Relaxed structures from a DFT study of the intrinsic stacking fault on (111) in a random zinc-blende Ga0.5Al0.5P alloy

They can include metastable forms and reference structures, such as a clean host or a free molecule. Learned potentials proposed many of the starting structures, and made any amorphous part.

The alloy (36 Al, 36 Ga and 72 P atoms), relaxed in r2SCAN:
144
Lattice="11.5957 -6.6948 0 0 13.3896 0 1.9326 1.1158 18.9636" pbc="T T T"
Ga 7.73 -2.237 0.39
Al 11.595 -2.235 0.387
Ga 1.929 1.116 0.385
Al 5.798 1.111 0.389
Al 9.661 1.113 0.391
Al 3.872 4.463 0.383
Ga 7.728 4.468 0.387
Al 11.595 4.467 0.385
Al 1.939 7.815 0.386
Ga 5.8 7.813 0.391
Ga 9.663 7.814 0.388
Ga 3.868 11.157 0.39
P 7.73 -2.234 2.753
P 11.596 -2.232 2.755
P 1.93 1.118 2.753
P 5.796 1.113 2.755
P 9.663 1.114 2.758
P 3.866 4.463 2.753
P 7.728 4.461 2.754
P 11.595 4.463 2.753
P 1.935 7.813 2.754
P 5.798 7.811 2.755
P 9.662 7.812 2.753
P 3.865 11.158 2.755
Ga 11.593 -4.463 3.547
Ga 5.799 -1.12 3.545
Ga 9.66 -1.12 3.55
Ga 5.8 5.581 3.547
Al 9.66 5.579 3.549
Ga 3.868 8.927 3.549
Ga 7.73 8.927 3.542
Al 1.929 12.276 3.55
Al 3.864 2.23 3.551
Al 7.728 2.228 3.552
Al 11.598 2.231 3.552
Al 1.935 5.582 3.552
P 11.599 -4.463 5.923
P 5.795 -1.112 5.921
P 9.663 -1.111 5.924
P 3.865 2.228 5.927
P 7.729 2.23 5.929
P 11.597 2.233 5.929
P 1.937 5.585 5.927
P 5.802 5.574 5.923
P 9.662 5.572 5.925
P 3.862 8.927 5.924
P 7.731 8.928 5.919
P 1.927 12.275 5.926
Al 7.728 -2.226 6.713
Al 11.6 -2.226 6.714
Ga 1.934 1.115 6.725
Ga 5.796 1.115 6.726
Ga 9.664 1.121 6.724
Al 3.868 4.461 6.719
Ga 7.73 4.459 6.724
Ga 11.594 4.459 6.727
Ga 1.931 7.815 6.729
Al 5.797 7.807 6.713
Al 9.665 7.807 6.714
Al 3.863 11.16 6.716
P 7.726 -2.227 9.091
P 11.601 -2.225 9.091
P 1.937 1.116 9.098
P 5.793 1.113 9.099
P 9.666 1.12 9.098
P 3.867 4.462 9.096
P 7.724 4.466 9.097
P 11.597 4.46 9.099
P 1.935 7.811 9.102
P 5.792 7.806 9.093
P 9.665 7.814 9.092
P 3.87 11.153 9.093
Al 11.602 -4.457 9.88
Ga 5.793 -1.114 9.892
Al 9.663 -1.113 9.879
Ga 3.866 2.234 9.892
Al 7.728 2.233 9.88
Ga 11.6 2.232 9.89
Ga 1.939 5.579 9.889
Ga 5.792 5.577 9.89
Al 9.661 5.578 9.88
Ga 3.865 8.924 9.889
Al 7.725 8.928 9.88
Al 1.941 12.269 9.881
P 11.599 -4.462 12.249
P 9.659 -1.112 12.248
P 7.729 2.233 12.249
P 1.935 12.275 12.249
P 5.796 -1.112 12.255
P 3.867 2.231 12.256
P 11.597 2.233 12.255
P 1.933 5.577 12.254
P 5.799 5.576 12.253
P 9.666 5.578 12.25
P 3.863 8.925 12.253
P 7.73 8.926 12.25
Al 9.665 -3.344 13.04
Ga 3.864 0.001 13.041
Ga 7.726 0.005 13.038
Al 11.593 -0.003 13.039
Ga 1.936 3.346 13.041
Ga 5.798 3.345 13.042
Ga 9.661 3.346 13.039
Al 3.866 6.69 13.04
Al 7.731 6.69 13.04
Al 11.6 6.695 13.042
Ga 1.933 10.046 13.04
Al 5.795 10.043 13.04
P 9.662 -3.348 15.408
P 3.862 0.001 15.405
P 7.725 -0.001 15.406
P 11.597 -0.002 15.407
P 1.934 3.348 15.407
P 5.795 3.346 15.408
P 9.662 3.346 15.405
P 3.866 6.692 15.408
P 7.73 6.695 15.408
P 11.596 6.698 15.409
P 1.931 10.04 15.407
P 5.796 10.041 15.407
Al 7.729 -2.232 16.197
Ga 11.597 -2.236 16.197
Ga 1.934 1.12 16.195
Al 5.793 1.114 16.196
Al 9.66 1.112 16.193
Ga 3.866 4.461 16.195
Ga 7.728 4.464 16.192
Al 11.595 4.467 16.194
Al 1.936 7.808 16.197
Ga 5.798 7.808 16.198
Al 9.664 7.811 16.201
Ga 3.864 11.159 16.192
P 7.731 -2.231 18.566
P 11.595 -2.233 18.562
P 1.931 1.12 18.561
P 5.796 1.115 18.564
P 9.662 1.111 18.562
P 3.868 4.462 18.561
P 7.734 4.46 18.56
P 11.594 4.464 18.563
P 1.936 7.812 18.565
P 5.803 7.812 18.563
P 9.664 7.814 18.568
P 3.867 11.162 18.56

The alloy (36 Al, 36 Ga and 72 P atoms), relaxed in r2SCAN:
144
Lattice="11.5957 -6.6948 0 0 13.3896 0 -1.9326 1.1158 18.9634" pbc="T T T"
Ga 9.662 -5.575 0.388
Ga 3.866 -2.233 0.389
Ga 7.728 -2.237 0.39
Ga 1.928 1.116 0.386
Al 5.797 1.111 0.39
Al 9.659 1.113 0.39
Al -0.002 4.46 0.387
Al 3.87 4.464 0.383
Ga 7.726 4.468 0.388
Al 1.937 7.815 0.386
Ga 5.799 7.812 0.392
Al -0.002 11.162 0.385
P 9.663 -5.577 2.753
P 3.866 -2.232 2.754
P 7.732 -2.234 2.754
P 1.931 1.119 2.753
P 5.796 1.113 2.757
P 9.663 1.113 2.757
P 0.001 4.462 2.755
P 3.868 4.463 2.753
P 7.729 4.462 2.755
P 1.936 7.812 2.754
P 5.801 7.81 2.756
P -0.001 11.159 2.753
Ga 7.733 -4.463 3.544
Al 1.931 -1.112 3.548
Ga 5.8 -1.12 3.546
Ga 9.661 -1.12 3.549
Ga -0.004 2.231 3.549
Ga 5.8 5.579 3.549
Al 9.659 5.582 3.549
Ga 3.872 8.927 3.545
Al 3.865 2.232 3.551
Al 7.729 2.228 3.552
Al 1.937 5.579 3.552
Al 0.001 8.925 3.552
P 7.736 -4.463 5.92
P 1.929 -1.11 5.924
P 5.799 -1.111 5.922
P 9.666 -1.112 5.924
P 0 2.229 5.924
P 3.864 2.23 5.928
P 7.729 2.232 5.929
P 1.94 5.574 5.926
P 5.799 5.573 5.924
P 9.657 5.58 5.926
P -0.005 8.926 5.928
P 3.866 8.929 5.922
Ga 9.666 -5.58 6.722
Al 3.863 -2.224 6.714
Al 7.734 -2.227 6.713
Ga 1.929 1.119 6.727
Ga 5.799 1.12 6.724
Ga 9.658 1.116 6.728
Al 0.003 4.463 6.716
Ga 3.87 4.457 6.724
Ga 7.728 4.46 6.725
Al 1.931 7.807 6.717
Al 5.802 7.809 6.712
Al -0.003 11.16 6.719
P 9.668 -5.579 9.096
P 3.861 -2.227 9.092
P 7.735 -2.226 9.091
P 1.927 1.115 9.1
P 5.8 1.12 9.097
P 9.664 1.114 9.102
P 0 4.462 9.095
P 3.86 4.466 9.097
P 7.732 4.46 9.097
P 1.928 7.807 9.096
P 5.8 7.813 9.091
P 0.004 11.153 9.095
Al 7.737 -4.457 9.879
Ga 1.927 -1.113 9.891
Al 5.798 -1.113 9.88
Ga 9.669 -1.116 9.89
Ga -0.001 2.234 9.893
Al 3.863 2.233 9.88
Ga 7.734 2.231 9.889
Ga 1.926 5.577 9.888
Al 5.796 5.578 9.881
Al 9.67 5.575 9.881
Ga -0.002 8.924 9.889
Al 3.861 8.928 9.88
P 7.733 -4.462 12.248
P 5.793 -1.112 12.248
P 3.863 2.233 12.249
P 9.664 5.58 12.249
P 1.93 -1.112 12.255
P 9.662 -1.118 12.254
P 0 2.231 12.257
P 7.731 2.233 12.255
P 1.932 5.575 12.252
P 5.8 5.578 12.251
P -0.004 8.925 12.253
P 3.865 8.926 12.25
Al 5.8 -3.344 13.04
Ga 9.666 -3.349 13.042
Ga -0.002 0.001 13.041
Ga 3.86 0.005 13.038
Al 7.727 -0.002 13.039
Ga 1.932 3.345 13.042
Ga 5.795 3.346 13.04
Ga 9.663 3.352 13.039
Al 0 6.69 13.04
Al 3.865 6.69 13.04
Al 7.734 6.696 13.043
Al 1.929 10.043 13.039
P 5.799 -3.348 15.408
P 9.667 -3.347 15.407
P -0.001 0.001 15.405
P 3.862 -0.001 15.406
P 7.734 -0.002 15.407
P 1.932 3.346 15.408
P 5.799 3.346 15.405
P 9.664 3.345 15.407
P 0.004 6.692 15.408
P 3.867 6.695 15.408
P 7.733 6.698 15.41
P 1.932 10.041 15.407
Ga 9.666 -5.575 16.196
Al 3.865 -2.232 16.197
Ga 7.733 -2.236 16.197
Al 1.93 1.115 16.196
Al 5.797 1.112 16.193
Al 9.668 1.113 16.197
Ga 0.002 4.461 16.195
Ga 3.864 4.464 16.192
Al 7.731 4.467 16.194
Ga 1.934 7.809 16.197
Al 5.8 7.811 16.201
Ga 0 11.159 16.192
P 9.66 -5.574 18.561
P 3.864 -2.232 18.566
P 7.727 -2.233 18.562
P 1.929 1.115 18.564
P 5.794 1.111 18.562
P 9.664 1.117 18.564
P 0.001 4.462 18.561
P 3.867 4.46 18.56
P 7.727 4.464 18.563
P 1.935 7.813 18.563
P 5.797 7.814 18.568
P -0.001 11.162 18.56

The alloy (36 Al, 36 Ga and 72 P atoms), relaxed in r2SCAN:
144
Lattice="11.5957 -6.6948 0 0 13.3896 0 0 -2.2316 18.9632" pbc="T T T"
Ga 9.662 -5.577 0.388
Ga 3.867 -2.233 0.39
Ga 7.729 -2.238 0.391
Al 11.594 -2.236 0.387
Ga 1.928 1.114 0.386
Al 5.797 1.109 0.39
Al 9.66 1.111 0.391
Al 3.871 4.462 0.383
Ga 7.727 4.467 0.388
Al 1.939 7.814 0.386
Ga 5.8 7.812 0.392
Al -0.001 11.161 0.385
P 9.662 -5.575 2.753
P 3.867 -2.23 2.755
P 7.731 -2.232 2.756
P 1.93 1.119 2.753
P 5.796 1.112 2.756
P 9.664 1.113 2.758
P -0.001 4.464 2.755
P 3.866 4.464 2.752
P 7.729 4.462 2.754
P 1.936 7.814 2.755
P 5.799 7.813 2.755
P -0.001 11.16 2.753
Ga 7.731 -4.459 3.544
Ga 11.591 -4.459 3.547
Al 1.932 -1.115 3.549
Ga 5.8 -1.121 3.549
Al 3.866 2.231 3.55
Ga 5.799 5.583 3.545
Al 9.662 5.582 3.548
Ga 3.871 8.931 3.547
Ga 9.661 -1.121 3.553
Al 7.728 2.225 3.551
Al 1.933 5.581 3.553
Al 0.001 8.927 3.552
P 7.732 -4.457 5.92
P 1.933 -1.118 5.926
P 5.798 -1.118 5.925
P 9.662 -1.116 5.927
P 0.003 2.235 5.923
P 3.869 2.226 5.926
P 7.73 2.225 5.927
P 11.591 2.232 5.928
P 1.928 5.578 5.927
P 5.798 5.581 5.922
P 9.667 5.579 5.924
P 3.864 8.932 5.923
Al 9.666 -5.573 6.714
Ga 3.866 -2.231 6.724
Ga 7.731 -2.227 6.72
Ga 11.59 -2.232 6.726
Al 1.935 1.115 6.719
Ga 5.8 1.109 6.724
Ga 9.662 1.11 6.724
Al 3.863 4.46 6.717
Al 7.733 4.46 6.716
Al 1.931 7.812 6.718
Al 5.797 7.818 6.712
Ga 0.004 11.157 6.727
P 9.668 -5.572 9.092
P 3.861 -2.233 9.098
P 7.733 -2.227 9.095
P 1.932 1.115 9.097
P 5.791 1.116 9.096
P 9.665 1.111 9.097
P 0 4.462 9.1
P 3.86 4.459 9.096
P 7.732 4.465 9.093
P 1.938 7.806 9.095
P 5.794 7.816 9.091
P 0.005 11.158 9.1
Al 7.73 -4.459 9.879
Ga 1.934 -1.114 9.892
Al 5.796 -1.115 9.881
Ga 9.666 -1.117 9.89
Ga 0.005 2.232 9.891
Ga 3.859 2.229 9.889
Al 7.729 2.229 9.88
Ga 1.931 5.576 9.888
Al 5.793 5.58 9.881
Al 9.669 5.585 9.88
Al 0.008 8.921 9.881
Ga 3.861 8.929 9.891
P 7.726 -4.46 12.247
P 5.796 -1.116 12.25
P 7.733 2.229 12.25
P 9.666 5.58 12.249
P 0.002 8.926 12.249
P 1.934 -1.118 12.256
P 9.664 -1.116 12.255
P -0.001 2.23 12.255
P 3.866 2.227 12.252
P 1.929 5.576 12.253
P 5.797 5.578 12.251
P 3.863 8.93 12.255
Al 9.66 -3.35 13.04
Ga 5.793 -3.343 13.039
Ga 0.004 -0.002 13.041
Ga 3.865 -0.003 13.043
Ga 7.728 -0.002 13.04
Al 1.933 3.342 13.04
Al 5.798 3.342 13.039
Al 9.667 3.347 13.042
Ga 0 6.698 13.04
Al 3.862 6.695 13.039
Al 7.732 6.698 13.04
Ga 1.931 10.043 13.041
P 5.793 -3.346 15.407
P 9.666 -3.347 15.407
P 0.003 0.002 15.406
P 3.863 0.001 15.408
P 7.731 0.001 15.405
P 1.935 3.346 15.408
P 5.799 3.349 15.407
P 9.664 3.352 15.409
P 0 6.695 15.407
P 3.864 6.695 15.407
P 7.73 6.696 15.408
P 1.93 10.045 15.405
Ga 9.665 -5.582 16.197
Al 3.861 -2.231 16.196
Al 7.729 -2.234 16.193
Ga 1.934 1.115 16.195
Ga 5.796 1.118 16.192
Al 9.663 1.121 16.194
Al 0.004 4.462 16.197
Ga 3.866 4.462 16.197
Al 7.732 4.465 16.2
Ga 1.932 7.813 16.192
Al 5.797 7.812 16.197
Ga 0.002 11.163 16.195
P 9.661 -5.582 18.563
P 3.862 -2.234 18.564
P 7.729 -2.238 18.562
P 1.934 1.113 18.561
P 5.8 1.111 18.56
P 9.661 1.114 18.563
P 0.002 4.463 18.564
P 3.869 4.463 18.562
P 7.731 4.464 18.567
P 11.593 4.466 18.561
P 1.933 7.813 18.56
P 5.798 7.809 18.566

The alloy (36 Al, 36 Ga and 72 P atoms), relaxed in r2SCAN:
144
Lattice="11.5957 -6.6948 0 0 13.3896 0 -1.9326 1.1158 18.9636" pbc="T T T"
Ga 9.662 -5.577 0.389
Ga 3.869 -2.233 0.392
Ga 7.729 -2.238 0.393
Ga 1.93 1.116 0.388
Al 5.799 1.111 0.391
Al 9.661 1.112 0.391
Al -0.002 4.459 0.39
Al 3.872 4.464 0.386
Ga 7.729 4.468 0.39
Al 1.939 7.814 0.387
Ga 5.801 7.811 0.392
Al 0 11.161 0.387
P 9.662 -5.577 2.754
P 3.865 -2.229 2.758
P 7.73 -2.232 2.757
P 1.93 1.121 2.755
P 5.796 1.113 2.758
P 9.662 1.113 2.759
P -0.002 4.463 2.758
P 3.866 4.465 2.756
P 7.728 4.463 2.757
P 1.935 7.814 2.756
P 5.798 7.812 2.755
P 0 11.159 2.756
Ga 7.73 -4.461 3.537
Al 1.931 -1.11 3.545
Ga 5.8 -1.119 3.545
Ga 9.66 -1.119 3.549
Ga -0.005 2.232 3.544
Al 3.866 2.233 3.547
Al 7.728 2.229 3.547
Al 1.932 5.582 3.548
Ga 5.799 5.582 3.543
Al 9.662 5.581 3.545
Al 0 8.925 3.548
Ga 3.871 8.929 3.542
P 7.733 -4.464 5.906
P 1.935 -1.113 5.913
P 5.801 -1.114 5.911
P 9.662 -1.116 5.913
P 0.002 2.23 5.911
P 3.866 2.233 5.914
P 7.732 2.232 5.914
P 1.929 5.579 5.914
P 5.798 5.575 5.91
P 9.667 5.576 5.913
P -0.001 8.927 5.915
P 3.864 8.929 5.91
Al 5.8 -3.347 6.701
Al 9.665 -3.349 6.705
Ga 0.004 0.001 6.708
Ga 3.868 0.002 6.705
Ga 7.733 0.005 6.705
Al 1.931 3.347 6.71
Ga 5.802 3.343 6.707
Ga 9.663 3.343 6.711
Ga -0.006 6.697 6.708
Al 3.863 6.694 6.703
Al 7.733 6.692 6.703
Al 1.93 10.045 6.71
P 9.669 -3.346 9.082
P 0.002 0.006 9.083
P 3.863 0 9.08
P 7.734 0 9.081
P 1.929 3.349 9.085
P 5.801 3.342 9.082
P 9.664 3.344 9.083
P -0.001 6.696 9.082
P 3.859 6.692 9.08
P 7.732 6.695 9.079
P 1.926 10.046 9.085
P 5.798 10.041 9.078
Al 7.736 -4.461 9.876
Ga 1.93 -1.11 9.881
Al 5.796 -1.115 9.871
Ga 9.667 -1.115 9.878
Ga 0.002 2.234 9.888
Al 3.863 2.231 9.875
Ga 7.736 2.229 9.879
Ga 1.925 5.577 9.88
Al 5.797 5.575 9.874
Al 9.667 5.578 9.874
Ga -0.005 8.924 9.879
Al 3.86 8.926 9.876
P 5.79 -1.111 12.248
P 7.735 -4.462 12.252
P 1.93 -1.108 12.255
P 9.661 -1.121 12.252
P 0.001 2.231 12.261
P 3.864 2.233 12.253
P 7.732 2.233 12.255
P 1.93 5.573 12.252
P 5.801 5.573 12.251
P 9.67 5.578 12.25
P -0.006 8.925 12.253
P 3.864 8.925 12.253
Al 5.799 -3.344 13.038
Ga 9.667 -3.349 13.048
Ga -0.001 0.002 13.048
Ga 3.859 0.007 13.045
Al 7.727 -0.003 13.037
Ga 1.933 3.345 13.048
Ga 5.797 3.344 13.046
Ga 9.663 3.351 13.046
Al -0.002 6.689 13.038
Al 3.865 6.687 13.037
Al 7.736 6.693 13.04
Al 1.928 10.045 13.036
P 5.797 -3.347 15.408
P 9.665 -3.345 15.412
P -0.003 0.002 15.411
P 3.86 -0.001 15.411
P 7.733 -0.002 15.405
P 1.93 3.348 15.413
P 5.798 3.347 15.41
P 9.663 3.346 15.411
P 0.002 6.693 15.407
P 3.865 6.695 15.406
P 7.732 6.698 15.409
P 1.931 10.042 15.405
Ga 9.664 -5.575 16.198
Ga 7.73 -2.235 16.199
Al 1.929 1.116 16.2
Al 5.797 1.111 16.195
Al 9.666 1.112 16.198
Ga 0.001 4.464 16.198
Ga 3.863 4.466 16.195
Al 7.731 4.469 16.197
Ga 1.933 7.809 16.197
Al 5.799 7.811 16.199
Ga 0.001 11.159 16.195
Al 3.864 11.156 16.199
P 9.662 -5.575 18.563
P 3.866 -2.233 18.567
P 7.729 -2.234 18.564
P 1.931 1.115 18.567
P 5.798 1.109 18.564
P 9.666 1.116 18.566
P 0.003 4.462 18.565
P 3.869 4.46 18.563
P 7.73 4.463 18.566
P 1.937 7.811 18.562
P 5.799 7.812 18.566
P 0.002 11.162 18.562

The alloy (36 Al, 36 Ga and 72 P atoms), relaxed in r2SCAN:
144
Lattice="11.5957 -6.6948 0 0 13.3896 0 0 -2.2316 18.9639" pbc="T T T"
Ga 9.661 -5.576 0.388
Ga 3.868 -2.232 0.393
Ga 7.729 -2.237 0.393
Al 11.593 -2.234 0.39
Ga 1.929 1.117 0.388
Al 5.798 1.112 0.39
Al 9.66 1.114 0.391
Al 3.871 4.465 0.385
Ga 7.728 4.469 0.389
Al 1.939 7.816 0.387
Ga 5.8 7.812 0.392
Al 0 11.163 0.387
P 9.662 -5.577 2.754
P 3.867 -2.231 2.758
P 7.731 -2.234 2.757
P 1.931 1.119 2.755
P 5.797 1.111 2.757
P 9.664 1.112 2.758
P -0.001 4.462 2.758
P 3.867 4.463 2.756
P 7.729 4.462 2.756
P 1.936 7.812 2.756
P 5.799 7.81 2.756
P 0.001 11.158 2.756
Ga 7.731 -4.462 3.538
Ga 11.591 -4.464 3.544
Al 1.932 -1.111 3.546
Ga 5.8 -1.121 3.546
Ga 9.661 -1.12 3.548
Al 3.867 2.231 3.546
Al 7.729 2.228 3.545
Al 1.933 5.581 3.548
Ga 5.799 5.581 3.543
Al 9.663 5.58 3.543
Al 0.001 8.924 3.548
Ga 3.871 8.928 3.542
P 7.731 -4.462 5.907
P 1.935 -1.112 5.913
P 5.798 -1.114 5.912
P 9.662 -1.116 5.913
P 0.001 2.231 5.911
P 3.865 2.232 5.913
P 7.73 2.233 5.912
P 1.929 5.579 5.914
P 5.796 5.577 5.91
P 9.667 5.579 5.911
P 0.001 8.928 5.915
P 3.864 8.93 5.91
Al 5.797 -3.347 6.703
Al 9.664 -3.349 6.705
Ga 0.004 0.002 6.707
Ga 3.867 0.004 6.708
Ga 7.732 0.003 6.703
Ga 11.59 0.001 6.708
Al 1.933 3.347 6.709
Ga 5.798 3.344 6.705
Ga 9.662 3.346 6.705
Al 3.862 6.697 6.705
Al 7.732 6.693 6.702
Al 1.934 10.046 6.711
P 5.793 -3.35 9.081
P 9.667 -3.348 9.082
P 0.006 0.004 9.082
P 3.866 0.003 9.083
P 7.734 -0.007 9.079
P 1.932 3.348 9.084
P 5.793 3.344 9.08
P 9.665 3.347 9.079
P -0.001 6.693 9.083
P 3.857 6.699 9.083
P 7.729 6.695 9.079
P 1.936 10.049 9.086
Al 7.729 -4.461 9.875
Ga 1.936 -1.108 9.883
Al 5.797 -1.118 9.874
Ga 9.668 -1.117 9.882
Ga 0.005 2.231 9.882
Ga 3.86 2.229 9.878
Al 7.731 2.226 9.87
Ga 1.927 5.578 9.881
Al 5.791 5.578 9.873
Al 9.667 5.581 9.871
Al 0.005 8.926 9.875
Ga 3.86 8.93 9.888
P 7.734 2.226 12.249
P 9.669 5.58 12.249
P 7.722 -4.459 12.251
P 11.594 -4.469 12.255
P 1.935 -1.115 12.258
P 5.797 -1.115 12.253
P 9.664 -1.114 12.256
P 3.865 2.225 12.251
P 1.926 5.578 12.254
P 5.796 5.575 12.251
P 0.006 8.926 12.251
P 3.863 8.933 12.26
Al 9.659 -3.351 13.038
Ga 5.792 -3.341 13.046
Ga 0.004 -0.003 13.048
Ga 3.866 -0.003 13.049
Ga 7.729 -0.003 13.046
Al 1.932 3.341 13.037
Al 5.799 3.339 13.036
Al 9.668 3.346 13.039
Ga -0.001 6.699 13.047
Al 3.861 6.695 13.038
Al 7.732 6.696 13.037
Ga 1.931 10.045 13.047
P 5.793 -3.349 15.412
P 9.666 -3.35 15.406
P 0.002 0.001 15.412
P 3.863 0 15.413
P 7.731 -0.001 15.41
P 1.935 3.344 15.407
P 5.798 3.347 15.406
P 9.665 3.35 15.408
P 0 6.693 15.412
P 3.864 6.693 15.407
P 7.73 6.693 15.407
P 1.93 10.044 15.41
Ga 9.663 -5.583 16.199
Al 3.861 -2.232 16.2
Al 7.73 -2.236 16.196
Ga 1.934 1.116 16.198
Ga 5.796 1.118 16.195
Al 9.663 1.121 16.197
Al 0.004 4.459 16.198
Ga 3.866 4.461 16.197
Al 7.732 4.463 16.199
Ga 1.934 7.812 16.195
Al 5.797 7.808 16.199
Ga 0.001 11.162 16.198
P 9.661 -5.579 18.564
P 3.862 -2.231 18.567
P 7.729 -2.236 18.564
P 1.934 1.117 18.565
P 5.8 1.114 18.562
P 9.661 1.118 18.565
P 0.003 4.465 18.566
P 3.869 4.466 18.563
P 7.731 4.467 18.566
P 11.594 4.469 18.564
P 1.934 7.816 18.563
P 5.798 7.811 18.568

The alloy (36 Al, 36 Ga and 72 P atoms), relaxed in r2SCAN:
144
Lattice="11.5957 -6.6948 0 0 13.3896 0 1.9326 1.1158 18.9639" pbc="T T T"
Ga 7.728 -2.238 0.392
Al 11.592 -2.235 0.389
Ga 1.928 1.115 0.388
Al 5.798 1.111 0.391
Al 9.659 1.112 0.391
Al 3.87 4.464 0.386
Ga 7.727 4.468 0.389
Al 11.594 4.467 0.387
Al 1.938 7.814 0.387
Ga 5.8 7.811 0.392
Ga 9.661 7.813 0.388
Ga 3.867 11.157 0.392
P 7.732 -2.232 2.757
P 11.596 -2.231 2.757
P 1.932 1.121 2.755
P 5.798 1.113 2.757
P 9.664 1.114 2.758
P 3.868 4.465 2.756
P 7.73 4.464 2.756
P 11.598 4.465 2.756
P 1.937 7.814 2.756
P 5.8 7.812 2.756
P 9.663 7.814 2.754
P 3.868 11.16 2.758
Ga 11.592 -4.462 3.543
Ga 5.801 -1.12 3.545
Ga 9.662 -1.119 3.548
Al 3.868 2.232 3.546
Al 7.729 2.229 3.547
Al 11.597 2.231 3.547
Al 1.934 5.582 3.548
Ga 5.8 5.582 3.544
Al 9.663 5.581 3.543
Ga 3.872 8.929 3.542
Ga 7.731 8.928 3.537
Al 1.933 12.279 3.546
P 11.598 -4.464 5.91
P 5.798 -1.115 5.911
P 9.661 -1.115 5.912
P 3.866 2.232 5.914
P 7.729 2.233 5.914
P 11.594 2.233 5.914
P 1.929 5.579 5.914
P 5.797 5.576 5.911
P 9.664 5.576 5.911
P 3.865 8.928 5.91
P 7.729 8.925 5.906
P 1.937 12.276 5.913
Al 9.662 -3.35 6.701
Ga 3.871 0.004 6.708
Ga 7.728 0.003 6.702
Ga 11.591 0.004 6.708
Al 1.934 3.347 6.71
Ga 5.797 3.345 6.709
Ga 9.663 3.344 6.709
Al 3.864 6.695 6.704
Al 7.73 6.691 6.704
Ga 11.597 6.694 6.702
Al 1.932 10.042 6.71
Al 5.797 10.043 6.705
P 9.662 -3.35 9.078
P 3.869 0.006 9.083
P 7.726 -0.002 9.078
P 11.597 0.001 9.083
P 5.796 3.349 9.083
P 9.666 3.342 9.083
P 1.937 3.351 9.085
P 3.865 6.698 9.082
P 7.723 6.69 9.08
P 11.599 6.696 9.078
P 1.935 10.039 9.085
P 5.791 10.045 9.082
Al 11.601 -4.461 9.875
Ga 5.794 -1.112 9.88
Al 9.66 -1.116 9.871
Ga 3.869 2.235 9.884
Al 7.729 2.229 9.873
Ga 11.6 2.23 9.883
Ga 1.936 5.582 9.88
Ga 5.789 5.575 9.881
Al 9.664 5.576 9.871
Ga 3.862 8.925 9.886
Al 7.724 8.925 9.875
Al 1.938 12.273 9.874
P 9.655 -1.111 12.248
P 9.668 5.574 12.25
P 11.6 -4.462 12.252
P 5.796 -1.109 12.255
P 3.868 2.232 12.259
P 7.729 2.232 12.252
P 11.597 2.234 12.257
P 1.93 5.575 12.254
P 5.796 5.571 12.253
P 3.86 8.926 12.257
P 7.729 8.924 12.252
P 1.939 12.275 12.251
Al 9.664 -3.344 13.038
Ga 3.865 0.003 13.047
Ga 7.724 0.006 13.045
Al 11.591 -0.003 13.037
Ga 1.937 3.346 13.047
Ga 5.799 3.344 13.05
Ga 9.661 3.344 13.046
Al 3.864 6.689 13.039
Al 7.731 6.686 13.036
Al 11.602 6.694 13.041
Ga 1.932 10.048 13.046
Al 5.794 10.044 13.038
P 9.663 -3.348 15.407
P 3.864 0.002 15.41
P 7.726 0 15.411
P 11.599 -0.002 15.406
P 1.936 3.349 15.411
P 5.797 3.348 15.414
P 9.664 3.347 15.41
P 3.868 6.693 15.408
P 7.732 6.695 15.406
P 11.598 6.698 15.409
P 1.934 10.042 15.412
P 5.797 10.042 15.407
Al 7.73 -2.233 16.199
Ga 11.596 -2.235 16.199
Ga 1.934 1.12 16.198
Al 5.795 1.115 16.2
Al 9.662 1.111 16.195
Ga 3.866 4.463 16.198
Ga 7.729 4.466 16.196
Al 11.596 4.469 16.197
Al 1.937 7.807 16.198
Ga 5.799 7.809 16.197
Al 9.664 7.811 16.199
Ga 3.866 11.16 16.196
P 7.729 -2.233 18.568
P 11.592 -2.234 18.564
P 1.93 1.12 18.563
P 5.794 1.114 18.568
P 9.661 1.109 18.564
P 3.866 4.462 18.565
P 7.732 4.46 18.563
P 11.593 4.463 18.566
P 1.934 7.811 18.566
P 5.801 7.811 18.563
P 9.662 7.812 18.566
P 3.865 11.162 18.563
